Relaxed structures from a DFT study of interstitial O at the Σ5 (310)[001] symmetric tilt grain boundary in L12 Al3Sc

They can include metastable forms and reference structures, such as a clean host or a free molecule. Learned potentials proposed many of the starting structures, and made any amorphous part.

A periodic cell (Al132OSc44), relaxed in r2SCAN with the first 24 atoms held:
177
Lattice="8.1732 0 0 4.0866 12.923 0 0 0 29.1493" pbc="T T T"
Al 3.065 8.679 0.652
Al 7.152 8.679 0.652
Al 3.065 2.18 0.864
Al 7.152 2.18 0.864
Al 1.022 0.281 1.239
Al 5.108 0.281 1.239
Al 5.108 6.674 1.205
Al 9.195 6.674 1.205
Al 3.065 4.714 1.862
Al 7.152 4.714 1.862
Sc 7.152 11.267 1.947
Sc 11.238 11.267 1.947
Al 3.065 8.885 27.265
Al 7.152 8.885 27.265
Al 3.065 2.257 27.366
Al 7.152 2.257 27.366
Sc 5.108 10.694 28.375
Sc 9.195 10.694 28.375
Al 7.152 12.734 28.604
Al 11.238 12.734 28.604
Sc 5.108 3.984 28.725
Sc 9.195 3.984 28.725
Al 3.065 6.12 28.768
Al 7.152 6.12 28.768
Al 5.108 9.311 2.43
Al 9.194 9.311 2.43
Al 1.022 2.92 2.5
Al 5.109 2.92 2.5
Sc 3.065 7.356 3.214
Sc 7.152 7.356 3.216
Al 3.065 0.92 3.25
Al 7.152 0.92 3.25
Al 5.107 5.429 3.848
Al 9.195 5.428 3.848
Al 5.107 11.906 3.846
Al 9.194 11.905 3.846
Sc 3.066 3.518 4.532
Sc 7.152 3.518 4.532
Al 7.15 9.946 4.484
Al 11.237 9.946 4.485
Al 1.022 1.564 5.143
Al 5.108 1.565 5.143
Al 5.107 8.012 5.144
Al 9.195 8.012 5.143
Al 3.064 6.08 5.809
Al 7.15 6.079 5.812
Sc 7.15 12.541 5.778
Sc 11.237 12.543 5.778
Al 5.108 10.592 6.425
Al 9.194 10.592 6.426
Al 5.108 4.151 6.463
Al 9.194 4.15 6.463
Al 3.064 2.203 7.097
Al 7.151 2.203 7.096
Sc 3.064 8.649 7.106
Sc 7.15 8.649 7.101
Al 1.02 0.264 7.716
Al 5.106 0.264 7.716
Al 5.109 6.716 7.745
Al 9.192 6.716 7.744
Sc 3.063 4.785 8.414
Sc 7.149 4.782 8.414
Al 7.15 11.237 8.351
Al 11.236 11.239 8.352
Al 1.017 2.841 9.05
Al 5.108 2.841 9.049
Al 5.109 9.285 9.033
Al 9.19 9.285 9.033
Sc 7.149 0.886 9.65
Sc 3.063 0.886 9.651
Al 3.063 7.353 9.734
Al 7.15 7.346 9.761
Al 5.106 11.889 10.275
Al 9.194 11.889 10.275
Al 5.116 5.455 10.371
Al 9.181 5.455 10.371
Sc 7.15 9.955 10.896
Sc 11.236 9.953 10.89
Al 3.063 3.434 10.986
Al 7.149 3.432 11.003
Al 1.019 1.501 11.613
Al 5.108 1.502 11.614
Al 5.116 8.06 11.752
Al 9.182 8.06 11.752
Sc 3.063 6.043 12.337
Al 7.149 12.46 12.286
Al 11.236 12.474 12.29
Sc 7.151 5.965 12.465
Al 5.07 4.001 12.687
Al 9.23 4 12.686
Al 5.095 10.663 12.768
Al 9.205 10.663 12.767
Sc 7.149 2.204 13.736
Sc 3.064 2.184 13.758
Al 1.019 0.166 14.012
Al 5.107 0.165 14.011
Sc 3.064 8.946 14.138
Al 5.097 6.885 14.187
Al 9.204 6.886 14.187
Sc 7.15 9.046 14.155
Al 5.644 4.422 15.137
Al 8.655 4.423 15.135
Al 5.053 10.74 15.429
Al 9.248 10.739 15.429
O 3.066 2.626 15.76
Al 3.066 6.252 15.764
Al 7.151 6.564 15.824
Al 7.152 12.453 15.785
Al 11.239 12.725 15.828
Sc 1.183 1.742 16.44
Sc 4.948 1.744 16.439
Al 5.049 8.25 16.454
Al 9.255 8.25 16.454
Al 3.065 3.795 17.13
Al 7.15 9.98 17.078
Al 11.237 10.065 17.112
Al 7.151 3.54 17.196
Sc 5.134 5.596 17.788
Sc 9.168 5.596 17.788
Al 5.095 12.034 17.811
Al 9.209 12.036 17.811
Al 7.152 1.037 18.381
Al 3.065 7.508 18.44
Al 3.066 0.984 18.497
Al 7.152 7.51 18.488
Al 1.079 2.977 19.056
Al 5.053 2.976 19.058
Sc 5.104 9.425 19.129
Sc 9.199 9.424 19.129
Al 7.151 4.912 19.739
Al 7.151 11.369 19.728
Al 11.237 11.37 19.729
Al 3.064 4.956 19.758
Sc 1.011 0.377 20.379
Sc 5.121 0.377 20.379
Al 5.11 6.851 20.404
Al 9.194 6.851 20.404
Al 3.065 2.322 21.031
Al 7.151 2.333 20.997
Al 3.065 8.774 21.057
Al 7.151 8.783 21.065
Sc 5.111 4.269 21.689
Sc 9.193 4.269 21.688
Al 5.111 10.725 21.695
Al 9.194 10.725 21.695
Al 3.065 6.208 22.331
Al 7.152 6.209 22.33
Al 7.153 12.655 22.319
Al 11.239 12.659 22.315
Al 1.02 1.683 22.95
Al 5.111 1.682 22.95
Sc 5.109 8.142 23.007
Sc 9.196 8.142 23.006
Al 3.065 3.629 23.622
Al 7.152 3.633 23.624
Al 7.153 10.082 23.651
Al 11.239 10.079 23.651
Al 5.108 5.567 24.324
Al 9.195 5.567 24.324
Sc 5.108 12.033 24.256
Sc 9.197 12.033 24.256
Al 3.066 1.027 24.878
Al 7.153 1.028 24.881
Al 3.067 7.46 24.947
Al 7.154 7.458 24.945
Sc 1.023 2.967 25.49
Sc 5.108 2.967 25.49
Al 5.109 9.487 25.596
Al 9.194 9.487 25.595
Al 7.151 11.404 26.23
Al 11.238 11.402 26.229
Al 3.065 4.862 26.344
Al 7.153 4.862 26.343
Al 1.021 0.447 26.899
Al 5.109 0.448 26.9
Sc 5.109 6.901 26.946
Sc 9.194 6.902 26.947

A periodic cell (Al132OSc44), relaxed in r2SCAN with the first 24 atoms held:
177
Lattice="8.1732 0 0 4.0866 12.923 0 0 0 29.1493" pbc="T T T"
Al 3.065 8.679 0.652
Al 7.152 8.679 0.652
Al 3.065 2.18 0.864
Al 7.152 2.18 0.864
Al 1.022 0.281 1.239
Al 5.108 0.281 1.239
Al 5.108 6.674 1.205
Al 9.195 6.674 1.205
Al 3.065 4.714 1.862
Al 7.152 4.714 1.862
Sc 7.152 11.267 1.947
Sc 11.238 11.267 1.947
Al 3.065 8.885 27.265
Al 7.152 8.885 27.265
Al 3.065 2.257 27.366
Al 7.152 2.257 27.366
Sc 5.108 10.694 28.375
Sc 9.195 10.694 28.375
Al 7.152 12.734 28.604
Al 11.238 12.734 28.604
Sc 5.108 3.984 28.725
Sc 9.195 3.984 28.725
Al 3.065 6.12 28.768
Al 7.152 6.12 28.768
Al 5.11 9.313 2.43
Al 9.196 9.312 2.43
Al 1.024 2.92 2.501
Al 5.111 2.92 2.5
Sc 3.069 7.359 3.214
Sc 7.156 7.359 3.214
Al 3.069 0.921 3.252
Al 7.156 0.922 3.252
Al 5.113 5.431 3.847
Al 9.2 5.431 3.847
Al 5.112 11.909 3.847
Al 9.198 11.909 3.847
Sc 3.072 3.52 4.532
Sc 7.159 3.52 4.532
Al 7.156 9.95 4.486
Al 11.243 9.95 4.485
Al 1.029 1.567 5.146
Al 5.115 1.567 5.145
Al 5.115 8.017 5.142
Al 9.202 8.017 5.143
Al 3.072 6.084 5.808
Al 7.159 6.084 5.808
Sc 7.157 12.546 5.782
Sc 11.245 12.546 5.782
Al 5.117 10.598 6.429
Al 9.203 10.599 6.429
Al 5.118 4.153 6.463
Al 9.205 4.154 6.462
Al 3.075 2.207 7.1
Al 7.162 2.207 7.1
Sc 3.074 8.657 7.101
Sc 7.16 8.658 7.101
Al 1.031 0.27 7.722
Al 5.118 0.27 7.723
Al 5.12 6.723 7.737
Al 9.205 6.724 7.739
Sc 3.077 4.789 8.411
Sc 7.163 4.787 8.412
Al 7.161 11.246 8.359
Al 11.247 11.245 8.359
Al 5.119 9.292 9.035
Al 9.204 9.295 9.034
Al 1.035 2.848 9.052
Al 5.123 2.849 9.052
Sc 3.077 0.896 9.659
Sc 7.164 0.893 9.658
Al 3.079 7.362 9.732
Al 7.166 7.359 9.738
Al 5.12 11.897 10.288
Al 9.205 11.897 10.29
Al 5.127 5.472 10.353
Al 9.208 5.465 10.357
Sc 7.16 9.954 10.901
Sc 11.249 9.957 10.899
Al 3.09 3.444 10.997
Al 7.179 3.446 11
Al 1.034 1.52 11.629
Al 5.127 1.515 11.625
Al 5.121 8.068 11.765
Al 9.207 8.067 11.754
Sc 3.08 6.041 12.34
Al 7.159 12.476 12.295
Al 11.252 12.473 12.305
Sc 7.182 6.03 12.378
Al 5.151 4.041 12.658
Al 9.238 4.035 12.693
Al 5.117 10.669 12.781
Al 9.202 10.661 12.779
Sc 3.108 2.208 13.77
Sc 7.178 2.226 13.756
Al 1.038 0.193 14.023
Al 5.117 0.158 14.005
Al 5.096 6.805 14.196
Al 9.22 6.837 14.191
Sc 3.08 8.963 14.156
Sc 7.152 8.959 14.154
Al 5.161 4.255 15.204
Al 9.001 4.307 15.214
Al 5.098 10.747 15.437
Al 9.195 10.743 15.439
O 3.797 3.052 15.572
Al 3.062 6.299 15.818
Al 7.154 6.323 15.788
Al 7.127 12.586 15.828
Al 11.234 12.619 15.809
Al 5.092 8.232 16.443
Al 9.188 8.218 16.448
Sc 0.94 1.645 16.532
Sc 5.077 1.618 16.486
Al 7.078 3.617 17.038
Al 3.033 3.648 17.139
Al 7.143 10.009 17.095
Al 11.228 10.009 17.093
Sc 5.105 5.622 17.823
Sc 9.172 5.555 17.794
Al 5.083 11.992 17.842
Al 9.174 11.979 17.842
Al 3.03 1.02 18.414
Al 7.121 1.008 18.438
Al 3.044 7.503 18.448
Al 7.146 7.502 18.448
Al 0.992 2.968 19.078
Al 5.071 2.983 19.057
Sc 5.094 9.404 19.13
Sc 9.18 9.402 19.132
Al 3.05 4.924 19.747
Al 7.133 4.912 19.737
Al 7.133 11.352 19.728
Al 11.221 11.354 19.741
Sc 1.005 0.378 20.368
Sc 5.09 0.375 20.366
Al 5.096 6.847 20.411
Al 9.181 6.84 20.402
Al 3.049 2.327 21.007
Al 7.132 2.324 21.017
Al 3.052 8.771 21.061
Al 7.14 8.776 21.062
Sc 5.096 4.268 21.692
Sc 9.178 4.266 21.692
Al 5.095 10.717 21.695
Al 9.183 10.716 21.695
Al 3.053 6.201 22.333
Al 7.141 6.202 22.331
Al 7.14 12.654 22.309
Al 11.226 12.655 22.314
Al 1.01 1.678 22.949
Al 5.098 1.678 22.946
Sc 5.099 8.136 23.009
Sc 9.186 8.137 23.009
Al 3.055 3.627 23.622
Al 7.143 3.628 23.625
Al 11.231 10.077 23.648
Al 7.144 10.077 23.65
Al 5.101 5.563 24.326
Al 9.187 5.563 24.326
Sc 5.102 12.031 24.254
Sc 9.187 12.03 24.253
Al 3.06 1.024 24.879
Al 7.147 1.024 24.88
Al 3.061 7.456 24.947
Al 7.147 7.455 24.946
Sc 1.018 2.964 25.49
Sc 5.103 2.964 25.488
Al 5.105 9.485 25.595
Al 9.191 9.485 25.595
Al 7.147 11.402 26.229
Al 11.234 11.402 26.228
Al 3.06 4.859 26.345
Al 7.148 4.859 26.344
Al 1.02 0.446 26.899
Al 5.106 0.446 26.898
Sc 5.106 6.899 26.947
Sc 9.193 6.899 26.947

A periodic cell (Al132OSc44), relaxed in r2SCAN with the first 24 atoms held:
177
Lattice="8.1732 0 0 4.0866 12.923 0 0 0 29.1493" pbc="T T T"
Al 3.065 8.679 0.652
Al 7.152 8.679 0.652
Al 3.065 2.18 0.864
Al 7.152 2.18 0.864
Al 1.022 0.281 1.239
Al 5.108 0.281 1.239
Al 5.108 6.674 1.205
Al 9.195 6.674 1.205
Al 3.065 4.714 1.862
Al 7.152 4.714 1.862
Sc 7.152 11.267 1.947
Sc 11.238 11.267 1.947
Al 3.065 8.885 27.265
Al 7.152 8.885 27.265
Al 3.065 2.257 27.366
Al 7.152 2.257 27.366
Sc 5.108 10.694 28.375
Sc 9.195 10.694 28.375
Al 7.152 12.734 28.604
Al 11.238 12.734 28.604
Sc 5.108 3.984 28.725
Sc 9.195 3.984 28.725
Al 3.065 6.12 28.768
Al 7.152 6.12 28.768
Al 5.108 9.312 2.427
Al 9.194 9.312 2.427
Al 1.022 2.92 2.5
Al 5.108 2.92 2.499
Al 3.065 0.922 3.249
Al 7.153 0.923 3.249
Sc 3.065 7.357 3.21
Sc 7.151 7.356 3.209
Al 5.108 5.428 3.845
Al 9.194 5.429 3.845
Al 5.107 11.912 3.842
Al 9.194 11.911 3.843
Sc 3.066 3.517 4.53
Sc 7.151 3.518 4.531
Al 7.151 9.95 4.477
Al 11.237 9.95 4.478
Al 1.021 1.568 5.144
Al 5.108 1.568 5.141
Al 5.107 8.015 5.13
Al 9.194 8.015 5.131
Al 3.063 6.08 5.802
Al 7.15 6.08 5.802
Sc 7.149 12.547 5.774
Sc 11.238 12.547 5.774
Al 5.107 10.602 6.418
Al 9.194 10.601 6.421
Al 5.107 4.149 6.46
Al 9.194 4.151 6.46
Al 3.064 2.204 7.102
Al 7.148 2.204 7.102
Sc 3.066 8.658 7.08
Sc 7.146 8.658 7.08
Al 1.019 0.272 7.723
Al 5.106 0.276 7.716
Al 5.106 6.721 7.727
Al 9.192 6.721 7.724
Al 7.141 11.25 8.343
Al 11.242 11.25 8.343
Sc 3.063 4.783 8.407
Sc 7.147 4.783 8.407
Al 5.105 9.296 9.013
Al 9.192 9.286 9
Al 1.018 2.848 9.056
Al 5.104 2.851 9.062
Sc 3.057 0.899 9.668
Sc 7.152 0.9 9.668
Al 3.061 7.358 9.709
Al 7.149 7.358 9.709
Al 9.191 11.906 10.218
Al 5.104 5.467 10.347
Al 9.191 5.464 10.342
Al 5.104 11.904 10.297
Sc 7.146 9.954 10.875
Sc 11.237 9.954 10.874
Al 3.06 3.448 11.013
Al 7.149 3.448 11.012
Al 5.105 1.523 11.647
Al 1.018 1.527 11.655
Al 9.193 8.039 11.658
Al 5.105 8.057 11.741
Sc 3.063 6.043 12.344
Sc 7.148 6.044 12.343
Al 7.143 12.48 12.315
Al 11.239 12.481 12.313
Al 5.105 4.051 12.694
Al 9.191 4.056 12.701
Al 9.191 10.713 12.657
Al 5.104 10.644 12.789
Sc 3.059 2.241 13.799
Sc 7.149 2.243 13.8
Al 1.018 0.187 14.032
Al 5.105 0.195 14.04
Sc 2.995 8.917 14.143
Sc 7.214 8.919 14.143
Al 9.193 6.7 14.2
Al 5.106 6.777 14.188
O 9.192 9.818 14.234
Al 5.108 4.225 15.242
Al 9.197 4.202 15.256
Al 5.104 10.719 15.429
Al 9.193 10.912 15.639
Al 3.06 6.226 15.8
Al 7.154 6.226 15.8
Al 7.137 12.652 15.825
Al 11.25 12.652 15.825
Al 5.106 8.193 16.434
Sc 1.022 1.654 16.542
Sc 5.106 1.657 16.549
Al 9.197 8.097 16.528
Al 3.069 3.596 17.03
Al 7.146 3.596 17.029
Al 7.127 9.991 17.099
Al 11.257 9.991 17.101
Sc 9.194 5.52 17.828
Sc 5.108 5.552 17.807
Al 5.108 12.005 17.84
Al 9.195 12.069 17.945
Al 3.061 1.023 18.458
Al 7.156 1.024 18.458
Al 3.06 7.474 18.454
Al 7.155 7.474 18.453
Al 1.022 2.965 19.093
Al 5.109 2.973 19.091
Sc 5.107 9.402 19.117
Sc 9.193 9.418 19.102
Al 3.065 4.905 19.746
Al 7.149 4.904 19.747
Al 7.147 11.361 19.754
Al 11.241 11.361 19.754
Sc 1.022 0.38 20.391
Sc 5.109 0.391 20.412
Al 5.108 6.84 20.403
Al 9.194 6.842 20.41
Al 3.062 2.326 21.037
Al 7.153 2.326 21.036
Al 3.06 8.773 21.054
Al 7.156 8.773 21.054
Sc 5.108 4.269 21.698
Sc 9.195 4.265 21.702
Al 5.108 10.716 21.697
Al 9.195 10.714 21.699
Al 3.064 6.204 22.331
Al 7.152 6.204 22.331
Al 7.149 12.652 22.329
Al 11.242 12.653 22.329
Al 1.021 1.678 22.964
Al 5.109 1.682 22.967
Sc 5.109 8.139 23.006
Sc 9.195 8.137 23.012
Al 3.065 3.632 23.633
Al 7.152 3.632 23.634
Al 7.153 10.075 23.653
Al 11.238 10.075 23.654
Al 5.108 5.566 24.327
Al 9.195 5.565 24.33
Sc 5.109 12.028 24.26
Sc 9.196 12.03 24.262
Al 3.065 1.023 24.889
Al 7.153 1.023 24.89
Al 3.067 7.458 24.946
Al 7.152 7.457 24.946
Sc 1.022 2.967 25.496
Sc 5.108 2.968 25.496
Al 5.108 9.484 25.596
Al 9.195 9.485 25.597
Al 7.151 11.401 26.232
Al 11.238 11.401 26.232
Al 3.065 4.862 26.346
Al 7.152 4.861 26.346
Al 1.021 0.445 26.902
Al 5.108 0.447 26.902
Sc 5.108 6.9 26.947
Sc 9.195 6.901 26.947

A periodic cell (Al132OSc44), relaxed in r2SCAN with the first 24 atoms held:
177
Lattice="8.1732 0 0 4.0866 12.923 0 0 0 29.1493" pbc="T T T"
Al 3.065 8.679 0.652
Al 7.152 8.679 0.652
Al 3.065 2.18 0.864
Al 7.152 2.18 0.864
Al 1.022 0.281 1.239
Al 5.108 0.281 1.239
Al 5.108 6.674 1.205
Al 9.195 6.674 1.205
Al 3.065 4.714 1.862
Al 7.152 4.714 1.862
Sc 7.152 11.267 1.947
Sc 11.238 11.267 1.947
Al 3.065 8.885 27.265
Al 7.152 8.885 27.265
Al 3.065 2.257 27.366
Al 7.152 2.257 27.366
Sc 5.108 10.694 28.375
Sc 9.195 10.694 28.375
Al 7.152 12.734 28.604
Al 11.238 12.734 28.604
Sc 5.108 3.984 28.725
Sc 9.195 3.984 28.725
Al 3.065 6.12 28.768
Al 7.152 6.12 28.768
Al 5.108 9.308 2.43
Al 9.195 9.308 2.432
Al 1.022 2.914 2.502
Al 5.109 2.916 2.502
Sc 3.065 7.349 3.217
Sc 7.152 7.349 3.217
Al 3.065 0.916 3.253
Al 7.152 0.916 3.253
Al 5.107 11.899 3.848
Al 9.194 11.901 3.847
Al 5.108 5.42 3.85
Al 9.195 5.419 3.851
Sc 3.066 3.508 4.535
Sc 7.152 3.508 4.535
Al 7.151 9.939 4.484
Al 11.237 9.939 4.484
Al 1.022 1.554 5.148
Al 5.108 1.553 5.149
Al 5.108 8.001 5.144
Al 9.194 8.001 5.144
Al 3.066 6.064 5.817
Al 7.148 6.064 5.817
Sc 7.15 12.531 5.78
Sc 11.237 12.531 5.78
Al 5.107 10.58 6.426
Al 9.194 10.582 6.427
Al 5.107 4.13 6.473
Al 9.194 4.135 6.472
Al 3.063 2.187 7.105
Al 7.151 2.187 7.105
Sc 3.062 8.636 7.1
Sc 7.151 8.636 7.1
Al 1.02 0.247 7.723
Al 5.106 0.248 7.719
Al 5.107 6.698 7.748
Al 9.193 6.697 7.745
Sc 3.062 4.757 8.434
Sc 7.15 4.757 8.434
Al 7.15 11.222 8.353
Al 11.235 11.222 8.353
Al 5.106 9.267 9.026
Al 9.193 9.265 9.029
Al 1.019 2.82 9.07
Al 5.105 2.812 9.057
Sc 3.056 0.862 9.658
Sc 7.156 0.862 9.659
Al 3.057 7.334 9.733
Al 7.155 7.333 9.733
Al 5.106 11.864 10.285
Al 9.192 11.865 10.286
Al 5.105 5.449 10.357
Al 9.192 5.425 10.372
Sc 7.146 9.925 10.889
Sc 11.239 9.926 10.889
Al 3.087 3.401 11.04
Al 7.125 3.401 11.04
Al 1.02 1.49 11.644
Al 5.106 1.464 11.605
Al 5.106 8.035 11.741
Al 9.192 8.032 11.746
Al 7.134 12.43 12.297
Al 11.251 12.43 12.297
Sc 3.064 6.002 12.357
Sc 7.148 6.002 12.359
Al 5.105 4.006 12.75
Al 9.192 3.99 12.712
Al 5.106 10.629 12.776
Al 9.192 10.617 12.764
Sc 3.081 2.162 13.779
Sc 7.13 2.162 13.777
Al 5.106 0.066 13.988
Al 1.02 0.158 14.031
Al 5.107 6.839 14.143
Sc 3.065 8.932 14.143
Sc 7.148 8.931 14.144
Al 9.195 6.818 14.176
O 5.107 3.074 14.412
Al 9.197 4.304 15.248
Al 5.111 4.541 15.423
Al 5.106 10.737 15.427
Al 9.191 10.709 15.44
Al 3.056 6.33 15.812
Al 7.161 6.332 15.809
Al 7.172 12.696 15.813
Al 11.218 12.698 15.813
Sc 5.108 1.789 16.401
Al 5.109 8.209 16.428
Al 9.195 8.224 16.437
Sc 1.023 1.717 16.491
Al 3.038 3.68 17.113
Al 7.181 3.68 17.113
Al 7.143 10.039 17.06
Al 11.244 10.041 17.062
Sc 9.195 5.62 17.838
Al 5.108 12.047 17.797
Al 9.195 12.079 17.784
Sc 5.108 5.6 17.875
Al 3.081 1.059 18.4
Al 7.137 1.059 18.399
Al 3.062 7.531 18.451
Al 7.155 7.53 18.451
Al 1.023 3.001 19.078
Al 5.108 2.989 19.089
Sc 5.107 9.441 19.101
Sc 9.194 9.445 19.099
Al 7.153 11.394 19.709
Al 11.235 11.394 19.709
Al 3.058 4.935 19.756
Al 7.157 4.935 19.756
Sc 1.022 0.401 20.35
Sc 5.109 0.399 20.364
Al 5.109 6.877 20.421
Al 9.196 6.877 20.41
Al 3.068 2.343 21.017
Al 7.148 2.344 21.017
Al 3.064 8.805 21.048
Al 7.152 8.805 21.047
Sc 5.109 4.289 21.702
Sc 9.195 4.288 21.696
Al 5.109 10.741 21.678
Al 9.195 10.743 21.677
Al 3.065 6.226 22.336
Al 7.152 6.226 22.337
Al 7.151 12.673 22.303
Al 11.239 12.673 22.303
Al 1.021 1.692 22.944
Al 5.108 1.693 22.95
Sc 5.109 8.161 23.007
Sc 9.196 8.16 23.003
Al 3.066 3.642 23.627
Al 7.152 3.642 23.626
Al 7.152 10.095 23.641
Al 11.239 10.094 23.641
Sc 5.109 12.042 24.248
Sc 9.195 12.042 24.248
Al 5.109 5.579 24.328
Al 9.195 5.578 24.328
Al 3.066 1.034 24.877
Al 7.152 1.034 24.876
Al 3.067 7.469 24.943
Al 7.154 7.469 24.943
Sc 1.022 2.972 25.489
Sc 5.109 2.974 25.492
Al 5.108 9.494 25.593
Al 9.195 9.494 25.592
Al 7.151 11.408 26.226
Al 11.238 11.409 26.226
Al 3.065 4.866 26.344
Al 7.152 4.867 26.343
Al 5.108 0.45 26.898
Al 1.022 0.451 26.898
Sc 5.108 6.905 26.946
Sc 9.195 6.906 26.947

A periodic cell (Al132OSc44), relaxed in r2SCAN with the first 24 atoms held:
177
Lattice="8.1732 0 0 4.0866 12.923 0 0 0 29.1493" pbc="T T T"
Al 3.065 8.679 0.652
Al 7.152 8.679 0.652
Al 3.065 2.18 0.864
Al 7.152 2.18 0.864
Al 1.022 0.281 1.239
Al 5.108 0.281 1.239
Al 5.108 6.674 1.205
Al 9.195 6.674 1.205
Al 3.065 4.714 1.862
Al 7.152 4.714 1.862
Sc 7.152 11.267 1.947
Sc 11.238 11.267 1.947
Al 3.065 8.885 27.265
Al 7.152 8.885 27.265
Al 3.065 2.257 27.366
Al 7.152 2.257 27.366
Sc 5.108 10.694 28.375
Sc 9.195 10.694 28.375
Al 7.152 12.734 28.604
Al 11.238 12.734 28.604
Sc 5.108 3.984 28.725
Sc 9.195 3.984 28.725
Al 3.065 6.12 28.768
Al 7.152 6.12 28.768
Al 5.108 9.313 2.431
Al 9.195 9.313 2.431
Al 1.022 2.923 2.5
Al 5.109 2.922 2.5
Sc 3.065 7.361 3.217
Sc 7.153 7.36 3.213
Al 3.067 0.922 3.252
Al 7.149 0.923 3.252
Al 5.109 5.434 3.849
Al 5.107 11.91 3.847
Al 9.193 11.91 3.847
Al 9.194 5.434 3.851
Sc 3.066 3.523 4.531
Sc 7.153 3.522 4.53
Al 7.148 9.951 4.484
Al 11.238 9.951 4.488
Al 1.022 1.57 5.143
Al 5.107 1.569 5.146
Al 5.106 8.018 5.144
Al 9.194 8.02 5.147
Al 3.065 6.088 5.816
Al 7.151 6.085 5.809
Sc 7.148 12.546 5.783
Sc 11.235 12.548 5.781
Al 5.105 10.6 6.432
Al 9.192 10.603 6.431
Al 5.109 4.157 6.461
Al 9.195 4.157 6.463
Al 3.06 2.21 7.097
Al 7.153 2.21 7.098
Sc 3.061 8.661 7.111
Sc 7.15 8.659 7.1
Al 1.019 0.279 7.72
Al 5.103 0.268 7.719
Al 5.109 6.723 7.742
Al 9.194 6.73 7.75
Sc 3.062 4.786 8.418
Sc 7.15 4.788 8.411
Al 7.151 11.253 8.355
Al 11.218 11.255 8.355
Al 5.106 9.288 9.019
Al 1.016 2.85 9.058
Al 5.106 2.851 9.052
Al 9.184 9.293 9.063
Sc 7.141 0.899 9.649
Sc 3.067 0.906 9.655
Al 7.129 7.36 9.726
Al 3.055 7.354 9.776
Al 5.106 11.929 10.271
Al 9.181 11.898 10.312
Al 5.11 5.455 10.357
Al 9.197 5.45 10.359
Sc 7.082 9.976 10.894
Sc 11.266 9.985 10.932
Al 3.069 3.433 11.007
Al 7.147 3.444 11.003
Al 1.007 1.525 11.642
Al 5.116 1.53 11.641
Al 9.148 8.034 11.692
Al 5.117 8.022 11.756
Al 7.092 12.551 12.286
Al 11.239 12.553 12.303
Sc 3.067 5.944 12.39
Sc 7.175 6.028 12.357
O 10.165 9.303 12.582
Al 5.121 4.033 12.693
Al 9.181 4.017 12.689
Al 5.11 10.729 12.811
Al 9.042 10.72 12.811
Sc 3.071 2.238 13.797
Sc 7.135 2.249 13.815
Al 1.006 0.223 14.042
Al 5.121 0.177 14.031
Al 9.184 6.744 14.239
Al 5.116 6.768 14.187
Sc 3.142 8.918 14.211
Sc 7.085 8.918 14.184
Al 5.088 4.223 15.239
Al 9.211 4.216 15.232
Al 9.153 10.741 15.484
Al 5.104 10.764 15.459
Al 3.078 6.227 15.79
Al 7.138 6.222 15.806
Al 7.142 12.649 15.831
Al 11.237 12.642 15.839
Al 9.185 8.21 16.443
Sc 5.105 1.645 16.532
Sc 1.026 1.655 16.536
Al 5.126 8.192 16.452
Al 3.066 3.599 17.027
Al 7.15 3.599 17.013
Al 7.129 10 17.111
Al 11.241 10.009 17.097
Sc 5.107 5.55 17.809
Sc 9.197 5.557 17.796
Al 9.192 12.001 17.849
Al 5.107 12.002 17.853
Al 3.064 1.01 18.442
Al 7.153 1.009 18.438
Al 3.065 7.488 18.428
Al 7.15 7.483 18.44
Al 1.019 2.968 19.077
Al 5.112 2.965 19.077
Sc 5.104 9.399 19.131
Sc 9.194 9.398 19.117
Al 3.062 4.902 19.733
Al 7.153 4.903 19.733
Al 7.148 11.353 19.74
Al 11.237 11.353 19.739
Sc 1.021 0.376 20.379
Sc 5.109 0.374 20.375
Al 5.107 6.834 20.4
Al 9.196 6.834 20.396
Al 3.064 2.321 21.021
Al 7.151 2.321 21.021
Al 3.063 8.767 21.054
Al 7.152 8.766 21.053
Sc 5.108 4.262 21.689
Sc 9.195 4.262 21.692
Al 5.107 10.714 21.695
Al 9.194 10.713 21.691
Al 3.064 6.198 22.326
Al 7.151 6.198 22.325
Al 7.151 12.65 22.317
Al 11.238 12.651 22.317
Al 1.021 1.675 22.953
Al 5.108 1.675 22.953
Sc 5.109 8.134 23.002
Sc 9.195 8.134 23.003
Al 3.065 3.627 23.625
Al 7.151 3.627 23.625
Al 7.152 10.074 23.648
Al 11.238 10.073 23.647
Al 5.109 5.561 24.323
Al 9.194 5.561 24.323
Sc 5.108 12.028 24.256
Sc 9.195 12.027 24.255
Al 3.066 1.022 24.882
Al 7.152 1.022 24.883
Al 3.066 7.455 24.943
Al 7.153 7.455 24.943
Sc 1.022 2.964 25.49
Sc 5.108 2.964 25.49
Al 5.108 9.482 25.593
Al 9.194 9.483 25.593
Al 7.151 11.401 26.229
Al 11.237 11.401 26.229
Al 3.065 4.86 26.343
Al 7.152 4.859 26.343
Al 1.021 0.445 26.9
Al 5.108 0.445 26.9
Sc 5.108 6.899 26.945
Sc 9.195 6.899 26.944
